Relaxed structures from a DFT study of Hf on Ge's site in GeSi3 (P-4m2)

They can include metastable forms and reference structures, such as a clean host or a free molecule. Learned potentials proposed many of the starting structures, and made any amorphous part.

A periodic cell (Ge11HfSi36, charge +1, net moment 1 μB), relaxed in DD-RSH-CAM:
48
Lattice="-3.8855 -7.7711 -5.4926 3.8855 -7.7711 5.4926 -7.7711 3.8855 5.4926" pbc="T T T"
Si -1.953 -5.82 -2.758
Si -1.939 -9.686 -2.712
Si -5.78 -5.828 -2.726
Si -1.952 -11.638 -1.395
Si -5.842 -7.749 -1.374
Si -1.946 -7.737 -1.397
Si -5.813 -3.876 -1.393
Si -1.968 -3.863 -1.409
Ge -0.005 -11.778 0.003
Ge -3.885 -11.613 0.011
Ge -7.779 -7.734 0.039
Ge -3.883 -7.738 0.009
Ge -7.745 -3.869 0.017
Ge -3.888 -3.854 0.035
Ge -0.015 -3.954 0.101
Si 0.01 -13.747 1.397
Si -0.071 -9.764 1.356
Si -3.876 -9.672 1.401
Si -7.78 -5.794 1.434
Si -3.896 -5.81 1.419
Si -7.777 -1.925 1.418
Si -3.876 -1.909 1.43
Si -0.013 -5.901 1.479
Si -0.008 -1.727 1.499
Si -5.804 -9.662 2.732
Si 1.849 -9.685 2.69
Si -1.956 -9.704 2.772
Si -5.834 -5.796 2.766
Si -1.975 -5.804 2.779
Si 1.942 -5.794 2.755
Si -5.838 -1.912 2.75
Si -1.953 -1.922 2.797
Si -5.821 -11.525 4.15
Si -1.946 -7.753 4.098
Si -5.836 -7.744 4.095
Si 1.969 -7.669 4.148
Si -5.818 -3.854 4.094
Si -1.944 -3.869 4.112
Si -5.818 0.033 4.086
Hf -7.735 2.317 4.403
Ge -3.894 -7.77 5.502
Ge -0.001 -7.77 5.488
Ge -7.769 -3.895 5.482
Ge -3.887 -3.852 5.515
Si -3.888 -5.815 6.879
Si 0.101 -5.808 6.855
Si -3.885 -1.916 6.917
Si -1.833 -5.782 8.167

A periodic cell (Ge11HfSi36), relaxed in DD-RSH-CAM:
48
Lattice="-3.8855 -7.7711 -5.4926 3.8855 -7.7711 5.4926 -7.7711 3.8855 5.4926" pbc="T T T"
Hf -3.871 -7.74 -5.392
Si -1.925 -9.722 -2.671
Si -5.888 -5.786 -2.675
Si -1.918 -5.763 -2.668
Si -1.958 -11.671 -1.377
Si -5.833 -7.756 -1.381
Si -1.94 -7.741 -1.392
Si -5.868 -3.856 -1.347
Si -1.956 -3.834 -1.349
Ge -0.012 -11.654 -0.01
Ge -3.906 -11.643 0.019
Ge -7.781 -7.759 0.016
Ge -0.014 -7.756 0.027
Ge -3.877 -7.739 0.006
Ge -7.813 -3.858 0.046
Ge -3.904 -3.87 0.039
Ge 0 -3.852 0
Si -3.873 -9.68 1.39
Si -0.029 -9.716 1.389
Si -7.798 -5.822 1.422
Si -3.902 -5.816 1.428
Si -0.026 -5.801 1.389
Si -7.799 -1.907 1.425
Si -3.901 -1.928 1.427
Si -0.014 -13.402 1.597
Si -0.021 -2.086 1.588
Si -5.816 -9.671 2.704
Si 1.901 -9.739 2.724
Si 1.905 -5.793 2.723
Si -1.954 -9.711 2.763
Si -5.852 -5.817 2.762
Si -1.954 -5.812 2.762
Si -2.002 -1.962 2.829
Si -5.85 -1.927 2.76
Si -5.744 -11.645 3.951
Si 1.854 -7.77 3.981
Si -5.837 -7.768 4.083
Si -1.956 -7.764 4.085
Si -5.853 -3.873 4.096
Si -1.995 -3.902 4.141
Si -5.827 0.018 4.087
Ge -3.898 -7.762 5.489
Ge -0.008 -7.778 5.486
Ge -3.931 -3.895 5.535
Si -3.913 -5.843 6.91
Si 0.001 -5.837 6.877
Si -3.907 -1.931 6.903
Si -1.933 -5.852 8.199

A periodic cell (Ge11HfSi36, charge -2), relaxed in DD-RSH-CAM:
48
Lattice="-3.8855 -7.7711 -5.4926 3.8855 -7.7711 5.4926 -7.7711 3.8855 5.4926" pbc="T T T"
Si -2.034 -9.675 -2.815
Si -2.066 -5.882 -2.828
Si -5.735 -5.797 -2.732
Si -1.89 -11.578 -1.424
Si -5.787 -7.761 -1.416
Si -1.912 -7.769 -1.437
Si -1.929 -3.988 -1.412
Si -5.856 -3.89 -1.359
Ge -3.814 -11.659 0.027
Ge -3.836 -7.755 0.009
Ge 0.009 -7.769 0.039
Ge -7.736 -7.745 -0.008
Ge -7.839 -3.854 0.022
Ge -3.872 -3.878 0.021
Ge 0.016 -3.816 0.041
Si -0.092 -13.855 1.198
Si -0.097 -1.701 1.254
Si 0.108 -9.755 1.431
Si -3.808 -9.7 1.422
Si -7.786 -5.806 1.423
Si -3.832 -5.82 1.436
Si -7.806 -1.931 1.448
Si 0.125 -5.809 1.466
Si -3.864 -1.997 1.517
Si -5.745 -9.735 2.755
Si -1.853 -9.747 2.769
Si -5.808 -5.837 2.759
Si -1.862 -5.826 2.789
Si -1.878 -1.98 2.789
Si -5.847 -1.935 2.788
Si 0.759 -7.785 3.271
Si -5.768 -7.79 4.085
Si -1.767 -7.792 4.116
Si -5.822 -3.89 4.11
Si -5.818 0.042 4.086
Si -6 -11.605 4.192
Si -1.916 -3.9 4.153
Hf 2.99 -7.832 4.699
Ge -7.714 -7.85 5.515
Ge -3.798 -7.775 5.492
Ge -3.879 -3.883 5.55
Ge 0.176 -7.792 5.691
Si -3.829 -5.849 6.922
Si -3.807 -1.9 6.908
Si 0.051 -5.792 6.99
Si -5.708 -5.926 8.328
Si -1.906 -5.752 8.283
Si -5.655 -1.888 8.363

A periodic cell (Ge11HfSi36, charge -4), relaxed in DD-RSH-CAM:
48
Lattice="-3.8855 -7.7711 -5.4926 3.8855 -7.7711 5.4926 -7.7711 3.8855 5.4926" pbc="T T T"
Si -2.044 -9.674 -2.839
Si -2.07 -5.878 -2.814
Si -5.759 -5.771 -2.736
Si -5.768 -7.753 -1.463
Si -1.906 -7.784 -1.458
Si -1.889 -11.571 -1.445
Si -1.933 -3.991 -1.41
Si -5.874 -3.873 -1.342
Ge -3.824 -11.685 0.01
Ge -3.83 -7.769 -0.008
Ge -7.705 -7.732 -0.041
Ge -7.879 -3.852 0.014
Ge -3.88 -3.887 0.034
Ge -0.007 -7.824 0.065
Ge 0.013 -3.882 0.06
Si -0.112 -13.834 1.221
Si -0.079 -1.717 1.156
Si -3.796 -9.714 1.401
Si -7.779 -5.81 1.412
Si -3.832 -5.832 1.434
Si -7.813 -1.928 1.443
Si 0.13 -9.788 1.479
Si 0.137 -5.855 1.465
Si -3.885 -2.04 1.558
Si -5.733 -9.715 2.747
Si -1.842 -1.985 2.748
Si -1.854 -9.741 2.771
Si -5.806 -5.828 2.762
Si -1.856 -5.838 2.789
Si -5.867 -1.94 2.816
Si 0.79 -7.708 3.258
Si -5.767 -7.773 4.092
Si -1.711 -7.796 4.13
Si -5.84 -3.888 4.129
Si -1.926 -3.897 4.128
Si -5.825 0.05 4.091
Si -6.07 -11.577 4.18
Hf 2.929 -7.767 4.721
Ge -7.72 -7.836 5.521
Ge -3.782 -7.762 5.494
Ge -3.875 -3.885 5.548
Ge 0.248 -7.836 5.725
Si -3.849 -5.837 6.935
Si -3.801 -1.882 6.888
Si 0.025 -5.809 6.985
Si -1.93 -5.73 8.298
Si -5.684 -5.875 8.402
Si -5.605 -1.912 8.371

A periodic cell (Ge11HfSi36, charge -3, net moment 1 μB), relaxed in DD-RSH-CAM:
48
Lattice="-3.8855 -7.7711 -5.4926 3.8855 -7.7711 5.4926 -7.7711 3.8855 5.4926" pbc="T T T"
Si -2.041 -9.675 -2.828
Si -2.068 -5.879 -2.821
Si -5.747 -5.781 -2.734
Si -1.891 -11.57 -1.431
Si -5.778 -7.757 -1.439
Si -1.91 -7.777 -1.45
Si -1.929 -3.994 -1.407
Si -5.867 -3.881 -1.349
Ge -3.821 -11.668 0.02
Ge -3.832 -7.763 0.001
Ge 0.002 -7.797 0.049
Ge -7.721 -7.744 -0.021
Ge -7.86 -3.854 0.02
Ge -3.876 -3.882 0.028
Ge 0.017 -3.859 0.053
Si -0.102 -13.842 1.21
Si -0.081 -1.716 1.193
Si -3.803 -9.706 1.415
Si -7.784 -5.81 1.418
Si -3.832 -5.827 1.436
Si -7.809 -1.93 1.446
Si 0.122 -9.767 1.46
Si 0.13 -5.835 1.464
Si -3.868 -2.011 1.532
Si -5.74 -9.724 2.755
Si -1.854 -9.742 2.772
Si -5.808 -5.832 2.76
Si -1.859 -5.831 2.788
Si -1.853 -1.98 2.764
Si -5.853 -1.934 2.798
Si 0.782 -7.76 3.249
Si -5.77 -7.779 4.09
Si -1.747 -7.792 4.124
Si -5.829 -3.887 4.115
Si -1.921 -3.894 4.139
Si -5.821 0.045 4.09
Si -6.036 -11.592 4.187
Hf 2.956 -7.795 4.71
Ge -7.717 -7.839 5.522
Ge -3.793 -7.77 5.493
Ge -3.878 -3.883 5.55
Ge 0.202 -7.81 5.697
Si -3.839 -5.845 6.928
Si -3.807 -1.895 6.906
Si 0.038 -5.8 6.987
Si -1.919 -5.741 8.29
Si -5.687 -5.905 8.372
Si -5.636 -1.897 8.372

A periodic cell (Ge11HfSi36, charge -1, net moment 1 μB), relaxed in DD-RSH-CAM:
48
Lattice="-3.8855 -7.7711 -5.4926 3.8855 -7.7711 5.4926 -7.7711 3.8855 5.4926" pbc="T T T"
Si -2.027 -9.719 -2.732
Si -2.015 -5.752 -2.725
Si -5.95 -5.779 -2.648
Si -1.969 -7.734 -1.45
Si -1.935 -11.658 -1.396
Si -5.848 -7.761 -1.397
Si -1.977 -3.855 -1.354
Si -5.926 -3.835 -1.354
Ge -3.89 -11.653 0.015
Ge -0.034 -7.756 0.016
Ge -3.883 -7.721 -0.026
Ge -3.943 -3.871 0.042
Ge -0.007 -3.945 0.032
Ge -7.906 -3.845 0.007
Hf -10.923 -3.865 0.508
Si -3.841 -9.661 1.348
Si -7.852 -5.812 1.397
Si -3.91 -5.823 1.426
Si -7.859 -1.898 1.403
Si -3.94 -1.919 1.417
Si -0.17 -13.396 1.53
Si 0.049 -9.656 1.462
Si 0.042 -5.867 1.467
Si -0.201 -2.092 1.506
Si -5.792 -9.63 2.633
Si -5.879 -5.813 2.748
Si -5.895 -1.927 2.75
Si -1.936 -9.69 2.756
Si -1.943 -5.835 2.769
Si 1.992 -9.649 2.861
Si 2.003 -5.901 2.857
Si -2.076 -1.992 2.863
Si -5.822 -11.642 3.769
Si -5.814 -7.763 4.064
Si -1.844 -7.771 4.102
Si -5.868 -3.873 4.087
Si -5.859 0.018 4.076
Si -2.004 -3.933 4.158
Si 2.352 -7.782 4.318
Ge -3.847 -7.761 5.465
Ge 0.185 -7.797 5.453
Ge -7.746 -7.683 5.509
Ge -3.947 -3.91 5.542
Ge -3.92 0.013 5.495
Si 0.008 -5.867 6.845
Si -3.933 -5.86 6.904
Si -3.916 -1.93 6.889
Si -1.932 -5.889 8.137
